Relaxed crystal structures

Ta3Cu2 (I4/mmm), relaxed in r2SCAN:
{"group": "I4/mmm", "cell": {"a": 3.26, "c": 14.64}, "sites": [["Ta", "2a", 0, 0, 0], ["Ta", "4e", 0, 0, 0.3904], ["Cu", "4e", 0, 0, 0.2078]]}

Ta3Cu (P4/mmm), relaxed in r2SCAN:
{"group": "P4/mmm", "cell": {"a": 3.299, "c": 6.055}, "sites": [["Cu", "1a", 0, 0, 0], ["Ta", "1b", 0, 0, 0.5], ["Ta", "2h", 0.5, 0.5, 0.2416]]}

TaPt (Pmma), relaxed in PBEsol:
{"group": "Pmma", "cell": {"a": 4.614, "b": 2.778, "c": 4.976}, "sites": [["Ta", "2e", 0.25, 0, 0.3194], ["Pt", "2f", 0.25, 0.5, 0.8239]]}
